Relaxed structures: I-4 ZnIn2Te4(001) on Fd-3m ZnGa2O4(100)

2 cells of ZnIn2Te4(001) on 2 of ZnGa2O4(100), with [100] along [011]; the film is strained by −4.4% and −4.4% in the plane and +4.4% along its normal. The learned potential PET-MAD placed the film on the substrate, for up to three pairs of terminations. DFT then relaxed up to 6 Å on each side of the interface, with the rest of the substrate held and the rest of the film rigid, and the same atoms of each slab alone.

The interface (36 Ga, 16 In, 72 O, 32 Te and 26 Zn atoms), relaxed in r2SCAN+rVV10:
182
Lattice="5.8848 0 0 0 11.7696 0 0 0 60.48" pbc="T T F"
O 1.332 3.342 7.66
O 1.332 9.227 7.66
O 4.409 5.254 8.048
O 4.409 11.139 8.048
Ga 5.814 4.226 8.131
Ga 5.814 10.111 8.131
Zn 2.412 2.984 9.127
Zn 2.412 8.868 9.127
Ga 4.343 5.882 9.848
Ga 4.343 11.767 9.848
O 5.83 1.241 9.977
O 5.83 7.126 9.977
O 2.846 1.336 10.066
O 0.041 4.487 10.064
O 2.846 7.221 10.066
O 0.041 10.371 10.064
O 2.821 4.586 10.203
O 2.821 10.471 10.203
Ga 1.335 0.024 10.293
Ga 1.335 5.909 10.293
Zn 5.871 2.815 11.13
Zn 5.871 8.7 11.13
O 4.246 0.009 12.009
O 4.246 5.894 12.009
O 1.597 0.03 12.171
Ga 2.969 1.47 12.161
O 1.618 2.926 12.245
O 4.271 2.94 12.245
Ga 2.954 4.426 12.161
O 1.597 5.915 12.171
Ga 2.969 7.355 12.161
O 1.618 8.811 12.245
O 4.271 8.825 12.245
Ga 2.954 10.311 12.161
Zn 5.804 0 13.206
Zn 5.804 5.884 13.206
O 2.942 1.605 14.14
O 2.942 4.279 14.14
O 2.942 7.49 14.14
O 2.942 10.164 14.14
Ga 1.471 2.942 14.235
Ga 4.414 2.942 14.235
Ga 1.471 8.827 14.235
Ga 4.414 8.827 14.235
O 0 1.605 14.33
O 0 4.279 14.33
O 0 7.49 14.33
O 0 10.164 14.33
Zn 2.942 0 15.275
Zn 2.942 5.885 15.275
O 1.337 2.942 16.221
O 4.548 2.942 16.221
O 1.337 8.827 16.221
O 4.548 8.827 16.221
Ga 0 1.471 16.316
Ga 0 4.414 16.316
Ga 0 7.356 16.316
Ga 0 10.298 16.316
O 1.337 0 16.411
O 4.548 0 16.411
O 1.337 5.885 16.411
O 4.548 5.885 16.411
Zn 2.942 2.942 17.356
Zn 2.942 8.827 17.356
O 0 1.337 18.301
O 0 4.548 18.301
O 0 7.222 18.301
O 0 10.433 18.301
Ga 1.471 0 18.396
Ga 4.414 0 18.396
Ga 1.471 5.885 18.396
Ga 4.414 5.885 18.396
O 2.942 1.337 18.491
O 2.942 4.548 18.491
O 2.942 7.222 18.491
O 2.942 10.433 18.491
Zn 0 2.942 19.437
Zn 0 8.827 19.437
O 1.605 0 20.382
O 4.279 0 20.382
O 1.605 5.885 20.382
O 4.279 5.885 20.382
Ga 2.942 1.471 20.477
Ga 2.942 4.414 20.477
Ga 2.942 7.356 20.477
Ga 2.942 10.298 20.477
O 1.605 2.942 20.572
O 4.279 2.942 20.572
O 1.605 8.827 20.572
O 4.279 8.827 20.572
Zn 5.874 5.846 21.501
Zn 0.005 11.668 21.514
O 0.022 1.58 22.533
O 2.966 1.609 22.459
Ga 4.418 2.948 22.53
Ga 1.45 2.983 22.508
O 2.929 4.283 22.464
O 2.937 7.496 22.482
O 2.956 10.158 22.485
O 5.849 4.259 22.634
O 5.864 7.484 22.576
Ga 1.465 8.831 22.586
Ga 4.421 8.844 22.568
O 0.018 10.122 22.718
Zn 3.159 11.739 23.591
Zn 2.901 5.866 23.668
Ga 0.089 1.33 24.413
O 1.258 2.961 24.439
Ga 5.808 7.215 24.465
O 4.57 2.798 24.551
O 4.559 5.837 24.633
O 1.296 8.68 24.558
Ga 5.786 4.383 24.724
O 4.529 8.731 24.664
O 4.788 11.704 24.688
O 1.256 5.858 24.833
O 1.732 0.424 24.903
Ga 5.845 10.147 24.986
Zn 2.818 2.296 25.255
Zn 2.884 8.246 25.681
O 0.161 4.244 26.625
O 0.682 10.447 26.625
Ga 1.994 11.743 26.813
Ga 1.347 5.763 26.871
O 2.754 6.905 26.927
O 3.134 1.576 26.957
In 4.686 2.914 27.595
Te 3.482 10.124 28.285
Te 5.665 7.303 28.38
Te 0.379 1.066 28.833
Te 2.951 4.593 28.884
In 1.695 8.651 29.843
Zn 4.712 5.947 30.35
Zn 4.525 11.434 30.268
In 1.707 2.787 30.532
Te 0.094 9.943 31.84
Te 3.263 7.453 31.909
Te 3.507 1.339 32.014
Te 5.742 4.205 32.015
In 1.662 5.737 33.47
In 1.662 11.622 33.47
Te 0.078 1.58 34.994
Te 3.244 4.011 34.996
Te 0.078 7.465 34.994
Te 3.244 9.895 34.996
Zn 1.657 2.793 36.709
In 4.606 5.738 36.697
Zn 1.657 8.678 36.709
In 4.606 11.623 36.697
Te 2.885 1.205 38.408
Te 0.442 4.387 38.412
Te 2.885 7.089 38.408
Te 0.442 10.272 38.412
In 4.605 2.795 39.935
In 4.605 8.68 39.935
Te 0.301 1.068 41.46
Te 3.02 4.523 41.459
Te 0.301 6.953 41.46
Te 3.02 10.407 41.459
In 1.664 2.796 43.162
Zn 4.6 5.735 43.174
In 1.664 8.681 43.162
Zn 4.6 11.62 43.174
Te 3.384 1.445 44.877
Te 5.827 4.147 44.873
Te 3.384 7.329 44.877
Te 5.827 10.032 44.873
In 1.662 5.737 46.4
In 1.662 11.622 46.4
Te 0.141 1.622 47.87
Te 3.237 4.013 47.863
Te 0.035 7.435 47.963
Te 3.216 9.956 48.061
Zn 1.692 2.83 49.611
In 4.728 11.698 49.639
In 4.508 5.736 49.656
Zn 1.589 8.63 49.729
Te 3.568 1.914 51.349
Te 5.738 3.782 51.35
Te 2.681 6.882 51.373
Te 0.438 10.3 51.419
In 3.587 9.472 52.846

The strained slab of I-4 ZnIn2Te4(001) alone (16 In, 32 Te and 8 Zn atoms), relaxed in r2SCAN+rVV10:
56
Lattice="5.8848 0 0 0 11.7696 0 0 0 40.32" pbc="T T F"
In 5.429 3.783 7.269
Te 0.314 1.057 8.638
Te 5.603 7.555 8.746
Te 3.691 9.671 8.681
Te 2.789 4.728 8.75
In 1.645 2.758 10.369
Zn 4.708 11.573 10.364
Zn 4.439 5.811 10.491
In 1.708 8.668 10.453
Te 3.387 1.364 12.039
Te 5.8 4.197 12.072
Te 5.867 10.03 12.155
Te 3.365 7.392 12.278
In 1.647 5.74 13.675
In 1.647 11.624 13.675
Te 0.062 1.583 15.199
Te 3.228 4.013 15.2
Te 0.062 7.467 15.199
Te 3.228 9.898 15.2
Zn 1.642 2.795 16.913
In 4.591 5.74 16.901
Zn 1.642 8.68 16.913
In 4.591 11.625 16.901
Te 2.87 1.207 18.613
Te 0.427 4.389 18.616
Te 2.87 7.092 18.613
Te 0.427 10.274 18.616
In 4.589 2.797 20.139
In 4.589 8.682 20.139
Te 0.286 1.07 21.665
Te 3.005 4.525 21.664
Te 0.286 6.955 21.665
Te 3.005 10.41 21.664
In 1.649 2.798 23.366
Zn 4.584 5.738 23.378
In 1.649 8.683 23.366
Zn 4.584 11.623 23.378
Te 3.369 1.447 25.081
Te 5.812 4.149 25.078
Te 3.369 7.332 25.081
Te 5.812 10.034 25.078
In 1.647 5.74 26.604
In 1.647 11.624 26.604
Te 0.126 1.625 28.074
Te 3.222 4.015 28.067
Te 0.02 7.438 28.168
Te 3.201 9.958 28.265
Zn 1.676 2.832 29.816
In 4.713 11.7 29.843
In 4.493 5.739 29.861
Zn 1.573 8.632 29.933
Te 3.552 1.917 31.554
Te 5.723 3.784 31.554
Te 2.666 6.884 31.578
Te 0.422 10.302 31.624
In 3.572 9.474 33.051

The interface (36 Ga, 16 In, 72 O, 32 Te and 26 Zn atoms), relaxed in r2SCAN+rVV10:
182
Lattice="5.8848 0 0 0 11.7696 0 0 0 60.48" pbc="T T F"
O 1.43 2.676 7.046
O 1.43 8.561 7.046
O 4.224 3.878 7.065
O 4.224 9.763 7.065
Ga 5.842 3.439 7.409
Ga 5.842 9.323 7.409
Zn 2.922 2.997 8.102
Zn 2.922 8.882 8.102
O 5.827 1.24 9.204
O 0.058 4.543 9.155
O 5.827 7.125 9.204
O 0.058 10.428 9.155
O 2.95 1.308 9.328
O 2.95 7.192 9.328
Ga 1.42 0.058 9.406
O 2.896 4.616 9.41
Ga 4.431 5.833 9.352
Ga 1.42 5.943 9.406
O 2.896 10.501 9.41
Ga 4.431 11.718 9.352
Zn 0.006 2.873 10.333
Zn 0.006 8.758 10.333
O 1.605 0.027 11.34
O 1.605 5.912 11.34
O 4.273 5.873 11.311
O 4.273 11.758 11.311
Ga 2.963 1.48 11.364
Ga 2.927 4.418 11.383
Ga 2.963 7.365 11.364
Ga 2.927 10.302 11.383
O 1.61 2.937 11.462
O 4.279 2.945 11.458
O 1.61 8.822 11.462
O 4.279 8.83 11.458
Zn 5.872 0.001 12.447
Zn 5.872 5.886 12.447
O 2.942 1.605 13.359
O 2.942 4.279 13.359
O 2.942 7.49 13.359
O 2.942 10.164 13.359
O 0 1.605 13.549
Ga 1.471 2.942 13.454
Ga 4.414 2.942 13.454
O 0 4.279 13.549
O 0 7.49 13.549
Ga 1.471 8.827 13.454
Ga 4.414 8.827 13.454
O 0 10.164 13.549
Zn 2.942 0 14.495
Zn 2.942 5.885 14.495
O 1.337 2.942 15.44
O 4.548 2.942 15.44
O 1.337 8.827 15.44
O 4.548 8.827 15.44
Ga 0 1.471 15.535
Ga 0 4.414 15.535
Ga 0 7.356 15.535
Ga 0 10.298 15.535
O 1.337 0 15.63
O 4.548 0 15.63
O 1.337 5.885 15.63
O 4.548 5.885 15.63
Zn 2.942 2.942 16.575
Zn 2.942 8.827 16.575
O 0 1.337 17.52
O 0 4.548 17.52
O 0 7.222 17.52
O 0 10.433 17.52
Ga 1.471 0 17.616
Ga 4.414 0 17.616
Ga 1.471 5.885 17.616
Ga 4.414 5.885 17.616
O 2.942 1.337 17.71
O 2.942 4.548 17.71
O 2.942 7.222 17.71
O 2.942 10.433 17.71
Zn 0 2.942 18.656
Zn 0 8.827 18.656
O 1.605 0 19.601
O 4.279 0 19.601
O 1.605 5.885 19.601
O 4.279 5.885 19.601
Ga 2.942 1.471 19.696
Ga 2.942 4.414 19.696
Ga 2.942 7.356 19.696
Ga 2.942 10.298 19.696
O 1.605 2.942 19.791
O 4.279 2.942 19.791
O 1.605 8.827 19.791
O 4.279 8.827 19.791
Zn 5.881 0 20.71
Zn 0.002 5.911 20.713
O 2.932 1.603 21.706
Ga 1.475 2.975 21.748
O 2.948 4.292 21.7
O 2.938 7.498 21.699
O 2.941 10.176 21.7
O 0.042 1.632 21.799
Ga 4.402 2.919 21.75
O 5.83 4.274 21.794
O 5.882 7.508 21.836
Ga 4.404 8.818 21.794
Ga 1.471 8.861 21.783
O 5.877 10.171 21.823
Zn 2.917 5.922 22.882
Zn 2.948 11.744 22.922
Ga 0.046 1.443 23.733
O 1.28 2.974 23.739
Ga 5.835 4.477 23.719
O 4.669 0.091 23.782
O 4.6 2.95 23.76
O 1.208 5.827 23.78
Ga 0.102 7.349 23.794
O 4.605 8.789 23.797
O 1.274 8.918 23.772
Ga 5.788 10.354 23.775
O 1.306 0.002 24.169
O 4.562 5.936 24.153
Zn 2.941 2.955 24.803
Zn 2.918 8.892 25.078
O 2.341 7.235 25.682
O 3.44 10.537 25.721
Ga 3.597 6.026 25.91
Ga 2.207 11.747 26.006
O 3.53 4.252 26.142
O 2.194 1.778 26.162
In 2.735 3.12 27.763
Te 4.031 7.715 28.141
Te 1.317 10.856 28.425
Te 4.688 1.394 28.529
Te 0.942 5.06 28.451
In 5.749 8.97 29.91
Zn 2.817 6.281 29.953
Zn 2.898 0.253 30.129
In 5.78 3.25 30.3
Te 1.616 7.818 31.744
Te 3.962 4.7 31.774
Te 4.136 10.403 31.762
Te 1.73 1.894 31.865
In 5.804 0.301 33.28
In 5.804 6.186 33.28
Te 4.219 2.029 34.805
Te 1.5 4.459 34.806
Te 4.219 7.913 34.805
Te 1.5 10.344 34.806
In 2.863 0.302 36.507
Zn 5.799 3.241 36.519
In 2.863 6.186 36.507
Zn 5.799 9.126 36.519
Te 1.142 1.653 38.218
Te 4.583 4.835 38.222
Te 1.142 7.538 38.218
Te 4.583 10.72 38.222
In 2.861 3.243 39.745
In 2.861 9.128 39.745
Te 4.442 1.516 41.271
Te 1.277 4.971 41.269
Te 4.442 7.401 41.271
Te 1.277 10.856 41.269
Zn 2.856 0.299 42.984
In 5.805 3.244 42.972
Zn 2.856 6.184 42.984
In 5.805 9.129 42.972
Te 1.641 1.893 44.687
Te 4.084 4.595 44.683
Te 1.641 7.778 44.687
Te 4.084 10.48 44.683
In 5.804 0.301 46.21
In 5.804 6.186 46.21
Te 4.282 2.071 47.68
Te 1.494 4.461 47.673
Te 4.177 7.883 47.773
Te 1.473 10.404 47.871
In 2.985 0.377 49.449
Zn 5.833 3.278 49.421
In 2.765 6.185 49.467
Zn 5.73 9.078 49.539
Te 1.824 2.362 51.16
Te 3.995 4.231 51.16
Te 0.938 7.33 51.183
Te 4.579 10.748 51.229
In 1.844 9.92 52.656
